Relaxed structures from a DFT study of Al(CH3CH(CH2)CH3)(dmap) adsorbed on Al/Ni-terminated NiAl(110)

They can include metastable forms and reference structures, such as a clean host or a free molecule. Learned potentials proposed many of the starting structures, and made any amorphous part.

A slab (Al57C9H21NNi56O), relaxed in rev-vdW-DF2 with the first 56 atoms held:
145
Lattice="14.112 0 0 -4.704 11.6418 0 0 0 25" pbc="T T F"
Ni 0 0 6
Ni 7.056 0 6
Al 4.704 0.832 6
Al 11.76 0.832 6
Ni 2.352 1.663 6
Ni 9.408 1.663 6
Al 0 2.495 6
Al 7.056 2.495 6
Ni 4.704 3.326 6
Ni 11.76 3.326 6
Al 2.352 4.158 6
Al 9.408 4.158 6
Ni 0 4.989 6
Ni 7.056 4.989 6
Al -2.352 5.821 6
Al 4.704 5.821 6
Ni 2.352 6.652 6
Ni 9.408 6.652 6
Al 0 7.484 6
Al 7.056 7.484 6
Ni -2.352 8.316 6
Ni 4.704 8.316 6
Al 2.352 9.147 6
Al 9.408 9.147 6
Ni 0 9.979 6
Ni 7.056 9.979 6
Al -2.352 10.81 6
Al 4.704 10.81 6
Ni 3.528 0 8.037
Ni 10.584 0 8.037
Al 1.176 0.832 8.037
Al 8.232 0.832 8.037
Ni 5.88 1.663 8.037
Ni 12.936 1.663 8.037
Al 3.528 2.495 8.037
Al 10.584 2.495 8.037
Ni 1.176 3.326 8.037
Ni 8.232 3.326 8.037
Al -1.176 4.158 8.037
Al 5.88 4.158 8.037
Ni 3.528 4.989 8.037
Ni 10.584 4.989 8.037
Al 1.176 5.821 8.037
Al 8.232 5.821 8.037
Ni -1.176 6.652 8.037
Ni 5.88 6.652 8.037
Al 3.528 7.484 8.037
Al 10.584 7.484 8.037
Ni 1.176 8.316 8.037
Ni 8.232 8.316 8.037
Al -1.176 9.147 8.037
Al 5.88 9.147 8.037
Ni -3.528 9.979 8.037
Ni 3.528 9.979 8.037
Al 1.176 10.81 8.037
Al 8.232 10.81 8.037
Ni 0.004 0.006 10.037
Ni 7.055 0.001 10.046
Ni 2.348 1.661 10.039
Ni 9.406 1.655 10.034
Ni 4.695 3.33 10.038
Ni 11.765 3.33 10.037
Ni -0.003 4.993 10.038
Ni 2.349 6.649 10.048
Ni -2.352 8.316 10.04
Ni 0.001 9.98 10.044
Ni 7.059 9.978 10.039
Al 4.702 0.832 10.074
Al 11.759 0.835 10.074
Al 0 2.497 10.072
Al 7.049 2.498 10.058
Al 2.346 4.156 10.073
Al 9.41 4.155 10.073
Ni 7.073 5.019 10.091
Al -2.352 5.828 10.061
Al 4.701 5.816 10.077
Ni 9.388 6.645 10.075
Al -0.001 7.487 10.073
Al 7.05 7.483 10.08
Ni 4.707 8.297 10.052
Al 2.351 9.149 10.072
Al 9.419 9.152 10.057
Al -2.35 10.811 10.074
Al 4.703 10.806 10.072
Ni 5.88 1.669 11.997
Ni 12.937 1.673 11.999
Ni 1.17 3.324 12
Ni 8.228 3.312 11.969
Ni 3.495 4.986 12.008
Ni 10.601 4.992 11.979
Ni -1.181 6.653 11.995
Ni 1.171 8.322 12.002
Ni 8.252 8.338 11.963
Ni -3.531 9.987 11.999
Ni 3.517 9.996 11.998
Ni -1.179 11.639 12.001
Ni 5.877 11.64 12.001
Al 5.875 4.157 12.132
Ni 5.851 6.684 12.066
Al 1.176 0.835 12.2
Al 8.232 0.837 12.2
Al 3.523 2.484 12.18
Al 10.58 2.498 12.186
Al -1.175 4.16 12.198
Al 1.152 5.825 12.181
Al 3.514 7.506 12.176
Al 10.598 7.494 12.172
Al -1.18 9.148 12.198
Al 5.864 9.152 12.166
Al 1.171 10.816 12.198
Al 8.234 10.83 12.153
Al 8.276 5.802 12.411
H 3.457 5.027 14.23
O 7.982 5.88 14.306
Al 6.204 6.443 14.394
H 8.311 8.774 14.555
H 9.575 7.019 14.98
H 6.855 9.694 14.994
H 10.287 4.664 15.055
H 5.61 4.189 15.236
C 3.646 5.082 15.335
C 8.873 6.256 15.374
H 3.304 7.247 15.352
C 7.62 9.005 15.378
H 3.527 2.913 15.53
C 5.161 5.163 15.528
H 1.844 6.28 15.64
H 1.961 3.74 15.712
C 2.926 6.331 15.84
C 3.038 3.813 15.934
C 9.66 5.057 15.869
N 6.966 7.771 15.875
H 8.977 4.26 16.2
H 8.173 9.498 16.198
H 5.198 8.787 16.427
C 7.995 6.865 16.469
H 5.383 5.261 16.61
H 10.317 5.343 16.705
H 3.061 6.448 16.93
C 5.965 8.157 16.898
H 3.167 3.801 17.03
H 7.461 6.06 16.997
H 8.607 7.42 17.203
H 5.488 7.262 17.312
H 6.449 8.727 17.708

A slab (Al57C9H21NNi56O), relaxed in rev-vdW-DF2 with the first 56 atoms held:
145
Lattice="14.112 0 0 -4.704 11.6418 0 0 0 25" pbc="T T F"
Ni 0 0 6
Ni 7.056 0 6
Al 4.704 0.832 6
Al 11.76 0.832 6
Ni 2.352 1.663 6
Ni 9.408 1.663 6
Al 0 2.495 6
Al 7.056 2.495 6
Ni 4.704 3.326 6
Ni 11.76 3.326 6
Al 2.352 4.158 6
Al 9.408 4.158 6
Ni 0 4.989 6
Ni 7.056 4.989 6
Al -2.352 5.821 6
Al 4.704 5.821 6
Ni 2.352 6.652 6
Ni 9.408 6.652 6
Al 0 7.484 6
Al 7.056 7.484 6
Ni -2.352 8.316 6
Ni 4.704 8.316 6
Al 2.352 9.147 6
Al 9.408 9.147 6
Ni 0 9.979 6
Ni 7.056 9.979 6
Al -2.352 10.81 6
Al 4.704 10.81 6
Ni 3.528 0 8.037
Ni 10.584 0 8.037
Al 1.176 0.832 8.037
Al 8.232 0.832 8.037
Ni 5.88 1.663 8.037
Ni 12.936 1.663 8.037
Al 3.528 2.495 8.037
Al 10.584 2.495 8.037
Ni 1.176 3.326 8.037
Ni 8.232 3.326 8.037
Al -1.176 4.158 8.037
Al 5.88 4.158 8.037
Ni 3.528 4.989 8.037
Ni 10.584 4.989 8.037
Al 1.176 5.821 8.037
Al 8.232 5.821 8.037
Ni -1.176 6.652 8.037
Ni 5.88 6.652 8.037
Al 3.528 7.484 8.037
Al 10.584 7.484 8.037
Ni 1.176 8.316 8.037
Ni 8.232 8.316 8.037
Al -1.176 9.147 8.037
Al 5.88 9.147 8.037
Ni -3.528 9.979 8.037
Ni 3.528 9.979 8.037
Al 1.176 10.81 8.037
Al 8.232 10.81 8.037
Ni 0.003 0.001 10.041
Ni 7.061 -0.001 10.033
Ni 2.35 1.662 10.041
Ni 9.413 1.664 10.041
Ni 4.698 3.323 10.036
Ni 11.761 3.324 10.044
Ni -0.001 4.987 10.038
Ni 9.411 6.655 10.048
Ni -2.355 8.312 10.044
Ni -0.007 9.975 10.037
Ni 7.067 9.976 10.032
Al 4.702 0.826 10.069
Al 11.763 0.831 10.074
Al -0.001 2.494 10.075
Al 7.06 2.492 10.068
Al 2.348 4.159 10.07
Al 9.415 4.16 10.068
Ni 7.062 5.006 10.051
Al 4.712 5.822 10.075
Al 11.759 5.819 10.076
Ni 2.374 6.662 10.09
Al -0.004 7.476 10.06
Al 7.056 7.481 10.076
Ni 4.684 8.283 10.081
Al 9.413 9.148 10.073
Al 2.348 9.15 10.073
Al -2.354 10.809 10.078
Al 4.711 10.809 10.054
Ni 3.532 0.001 12
Ni 5.873 1.654 11.988
Ni 12.937 1.663 12.002
Ni 1.176 3.323 12.001
Ni 8.251 3.321 11.984
Ni 3.539 4.991 11.985
Ni 10.586 4.983 12.004
Ni -1.176 6.656 11.996
Ni 1.146 8.318 11.975
Ni 8.25 8.319 11.998
Ni -3.53 9.979 12.006
Ni 3.534 9.999 11.972
Ni 5.878 11.635 11.994
Al 5.896 4.138 12.127
Ni 5.899 6.603 12.08
Al 5.883 9.135 12.093
Al 1.177 0.83 12.197
Al 8.232 0.832 12.194
Al 3.521 2.493 12.182
Al 10.589 2.488 12.199
Al -1.174 4.158 12.197
Al 1.161 5.81 12.178
Al 8.245 5.814 12.202
Al 10.59 7.481 12.203
Al -1.183 9.151 12.196
Al 1.181 10.805 12.193
Al 8.234 10.814 12.183
Al 3.479 7.529 12.396
O 3.666 7.307 14.289
H 5.995 3.183 14.403
Al 5.239 6.306 14.362
H 5.674 9.52 14.661
H 7.312 8.85 14.883
H 3.543 9.278 14.902
H 1.271 8.331 15.013
H 3.935 4.379 15.172
C 3.401 8.268 15.335
H 7.746 4.631 15.42
C 6.351 9.038 15.381
C 5.88 3.488 15.469
C 4.94 4.698 15.521
H 4.31 2 15.766
C 1.975 8.132 15.835
H 7.951 2.927 15.862
N 5.78 7.759 15.86
C 7.287 3.798 15.978
H 5.951 1.391 16.087
C 5.292 2.269 16.185
H 1.793 7.114 16.21
H 6.501 9.729 16.23
H 7.675 7.022 16.43
C 4.426 7.999 16.44
H 4.791 4.984 16.582
H 1.777 8.855 16.642
C 6.697 7.216 16.89
H 7.27 4.067 17.049
H 4.136 7.09 16.989
H 4.463 8.841 17.155
H 5.156 2.478 17.26
H 6.299 6.28 17.292
H 6.825 7.946 17.707

A slab (Al57C9H21NNi56O), relaxed in rev-vdW-DF2 with the first 56 atoms held:
145
Lattice="14.112 0 0 -4.704 11.6418 0 0 0 25" pbc="T T F"
Ni 0 0 6
Ni 7.056 0 6
Al 4.704 0.832 6
Al 11.76 0.832 6
Ni 2.352 1.663 6
Ni 9.408 1.663 6
Al 0 2.495 6
Al 7.056 2.495 6
Ni 4.704 3.326 6
Ni 11.76 3.326 6
Al 2.352 4.158 6
Al 9.408 4.158 6
Ni 0 4.989 6
Ni 7.056 4.989 6
Al -2.352 5.821 6
Al 4.704 5.821 6
Ni 2.352 6.652 6
Ni 9.408 6.652 6
Al 0 7.484 6
Al 7.056 7.484 6
Ni -2.352 8.316 6
Ni 4.704 8.316 6
Al 2.352 9.147 6
Al 9.408 9.147 6
Ni 0 9.979 6
Ni 7.056 9.979 6
Al -2.352 10.81 6
Al 4.704 10.81 6
Ni 3.528 0 8.037
Ni 10.584 0 8.037
Al 1.176 0.832 8.037
Al 8.232 0.832 8.037
Ni 5.88 1.663 8.037
Ni 12.936 1.663 8.037
Al 3.528 2.495 8.037
Al 10.584 2.495 8.037
Ni 1.176 3.326 8.037
Ni 8.232 3.326 8.037
Al -1.176 4.158 8.037
Al 5.88 4.158 8.037
Ni 3.528 4.989 8.037
Ni 10.584 4.989 8.037
Al 1.176 5.821 8.037
Al 8.232 5.821 8.037
Ni -1.176 6.652 8.037
Ni 5.88 6.652 8.037
Al 3.528 7.484 8.037
Al 10.584 7.484 8.037
Ni 1.176 8.316 8.037
Ni 8.232 8.316 8.037
Al -1.176 9.147 8.037
Al 5.88 9.147 8.037
Ni -3.528 9.979 8.037
Ni 3.528 9.979 8.037
Al 1.176 10.81 8.037
Al 8.232 10.81 8.037
Ni 0.002 0.002 10.042
Ni 2.349 1.66 10.044
Ni 9.411 1.663 10.049
Ni 4.703 3.32 10.038
Ni 11.756 3.326 10.044
Ni -0.002 4.988 10.036
Ni 7.06 4.994 10.038
Ni 9.409 6.654 10.045
Ni -2.355 8.313 10.043
Ni -0.004 9.974 10.033
Ni 7.06 9.988 10.034
Al 4.704 0.834 10.069
Al 11.763 0.837 10.073
Al -0.003 2.495 10.077
Al 7.059 2.499 10.072
Al 2.345 4.157 10.063
Al 9.408 4.157 10.078
Al 4.705 5.816 10.072
Al 11.758 5.819 10.075
Ni 2.368 6.667 10.084
Al -0.002 7.477 10.066
Al 7.056 7.488 10.057
Ni 4.668 8.308 10.076
Al 9.41 9.149 10.073
Al 2.356 9.152 10.07
Al -2.355 10.808 10.071
Al 4.707 10.813 10.069
Ni 2.371 11.639 10.051
Ni 10.595 0.012 11.998
Ni 5.881 1.676 11.992
Ni 12.935 1.665 12.006
Ni 1.179 3.324 11.998
Ni 8.23 3.325 12.006
Ni 3.523 4.969 11.979
Ni 10.582 4.992 12.003
Ni -1.181 6.655 11.998
Ni 5.891 6.651 11.977
Ni 1.179 8.323 11.973
Ni 8.227 8.315 11.993
Ni -3.527 9.98 12
Ni -1.181 11.64 11.993
Al 5.871 9.148 12.096
Ni 3.501 10.005 12.057
Al 1.163 10.829 12.134
Al 1.173 0.831 12.198
Al 8.23 0.839 12.204
Al 3.529 2.489 12.194
Al 10.585 2.501 12.201
Al -1.176 4.159 12.197
Al 5.878 4.165 12.195
Al 1.161 5.812 12.174
Al 8.23 5.821 12.197
Al 10.581 7.486 12.199
Al -1.179 9.146 12.181
Al 8.238 10.811 12.183
Al 3.542 7.433 12.407
O 3.381 7.701 14.314
Al 3.042 9.536 14.346
H 6.215 8.856 14.683
H 0.71 10.488 14.686
H 5.23 6.95 14.862
H 6.118 10.623 14.899
H 3.603 5.101 14.998
C 4.241 7.131 15.33
H -0.601 8.396 15.308
C 5.974 9.654 15.398
C 1.509 10.254 15.421
H 0.931 7.533 15.49
C 3.68 5.814 15.832
H 1.81 11.254 15.794
N 4.572 9.536 15.861
C 0.203 8.163 16.025
H 2.678 5.955 16.265
H 6.664 9.571 16.258
C 4.345 8.178 16.437
H 4.463 11.569 16.427
H 4.344 5.38 16.596
C 0.834 9.454 16.553
H -1.005 10.612 16.553
H -0.239 7.569 16.84
C 4.348 10.579 16.89
H 3.395 8.207 16.993
H 5.155 7.924 17.146
H 1.591 9.174 17.314
C -0.223 10.306 17.267
H 3.339 10.491 17.304
H 5.089 10.477 17.701
H 0.219 11.221 17.691
H -0.708 9.747 18.084

A slab (Al57C9H21NNi56O), relaxed in rev-vdW-DF2 with the first 56 atoms held:
145
Lattice="14.112 0 0 -4.704 11.6418 0 0 0 25" pbc="T T F"
Ni 0 0 6
Ni 7.056 0 6
Al 4.704 0.832 6
Al 11.76 0.832 6
Ni 2.352 1.663 6
Ni 9.408 1.663 6
Al 0 2.495 6
Al 7.056 2.495 6
Ni 4.704 3.326 6
Ni 11.76 3.326 6
Al 2.352 4.158 6
Al 9.408 4.158 6
Ni 0 4.989 6
Ni 7.056 4.989 6
Al -2.352 5.821 6
Al 4.704 5.821 6
Ni 2.352 6.652 6
Ni 9.408 6.652 6
Al 0 7.484 6
Al 7.056 7.484 6
Ni -2.352 8.316 6
Ni 4.704 8.316 6
Al 2.352 9.147 6
Al 9.408 9.147 6
Ni 0 9.979 6
Ni 7.056 9.979 6
Al -2.352 10.81 6
Al 4.704 10.81 6
Ni 3.528 0 8.037
Ni 10.584 0 8.037
Al 1.176 0.832 8.037
Al 8.232 0.832 8.037
Ni 5.88 1.663 8.037
Ni 12.936 1.663 8.037
Al 3.528 2.495 8.037
Al 10.584 2.495 8.037
Ni 1.176 3.326 8.037
Ni 8.232 3.326 8.037
Al -1.176 4.158 8.037
Al 5.88 4.158 8.037
Ni 3.528 4.989 8.037
Ni 10.584 4.989 8.037
Al 1.176 5.821 8.037
Al 8.232 5.821 8.037
Ni -1.176 6.652 8.037
Ni 5.88 6.652 8.037
Al 3.528 7.484 8.037
Al 10.584 7.484 8.037
Ni 1.176 8.316 8.037
Ni 8.232 8.316 8.037
Al -1.176 9.147 8.037
Al 5.88 9.147 8.037
Ni -3.528 9.979 8.037
Ni 3.528 9.979 8.037
Al 1.176 10.81 8.037
Al 8.232 10.81 8.037
Ni 0.006 0.004 10.037
Ni 7.053 -0.001 10.036
Ni 2.355 1.665 10.044
Ni 4.702 3.323 10.044
Ni 0.004 5 10.033
Ni 7.05 4.984 10.035
Ni 2.353 6.655 10.042
Ni -2.348 8.314 10.048
Ni 4.698 8.313 10.04
Ni -0.004 9.978 10.044
Ni 7.055 9.974 10.032
Al 4.703 0.83 10.075
Al 11.761 0.826 10.072
Ni 9.424 1.68 10.091
Al 0.002 2.5 10.054
Al 7.055 2.489 10.07
Ni 11.724 3.318 10.079
Al 2.354 4.159 10.073
Al 9.412 4.163 10.076
Al -2.351 5.822 10.075
Al 4.699 5.817 10.068
Ni 9.428 6.649 10.055
Al 0.002 7.489 10.074
Al 7.056 7.486 10.068
Al 2.348 9.148 10.077
Al 9.414 9.153 10.068
Al -2.351 10.809 10.078
Al 4.696 10.809 10.06
Ni 3.527 0.001 12.002
Ni 5.875 1.663 12.001
Ni 12.957 1.661 11.97
Ni 1.173 3.325 11.991
Ni 8.231 3.334 11.983
Ni 3.53 4.99 12
Ni 5.87 6.646 11.986
Ni -1.164 6.665 12.001
Ni 1.175 8.317 12.007
Ni 8.238 8.333 11.983
Ni -3.531 9.979 12.005
Ni 3.532 9.974 11.998
Ni 5.871 11.612 11.974
Al -1.184 4.162 12.095
Ni 10.553 5.02 12.078
Al 8.22 5.836 12.13
Al 1.177 0.831 12.198
Al 8.214 0.82 12.175
Al 3.525 2.497 12.198
Al 5.876 4.152 12.189
Al 1.183 5.821 12.184
Al 3.526 7.484 12.199
Al 10.586 7.495 12.201
Al 5.882 9.137 12.188
Al -1.175 9.153 12.202
Al 1.176 10.81 12.196
Al 8.229 10.818 12.194
Al 10.608 2.434 12.391
O 10.461 2.674 14.286
Al 10.122 4.506 14.371
H 7.532 6.383 14.412
H -0.851 3.693 14.648
H 12.239 1.81 14.894
H -0.844 5.46 14.893
H 10.505 0.064 14.994
H 7.851 4.023 15.194
C 11.25 2.058 15.328
C -1.035 4.493 15.378
H 9.533 7.454 15.437
C 8.528 4.834 15.538
C 7.765 6.163 15.479
C 10.584 0.787 15.82
H 5.791 5.277 15.767
N 11.679 4.449 15.863
H 8.031 8.292 15.868
C 8.584 7.347 15.99
H 5.848 7.027 16.087
H 9.571 1.001 16.194
H -0.335 4.358 16.224
C 6.41 6.084 16.188
C 11.389 3.103 16.438
H -2.391 6.479 16.443
H 11.176 0.327 16.627
H 8.739 4.593 16.599
C 11.529 5.498 16.898
H 10.438 3.175 16.988
H 8.82 7.231 17.062
H 12.183 2.815 17.151
H 10.513 5.485 17.304
H 6.547 5.88 17.264
H -1.856 5.335 17.713
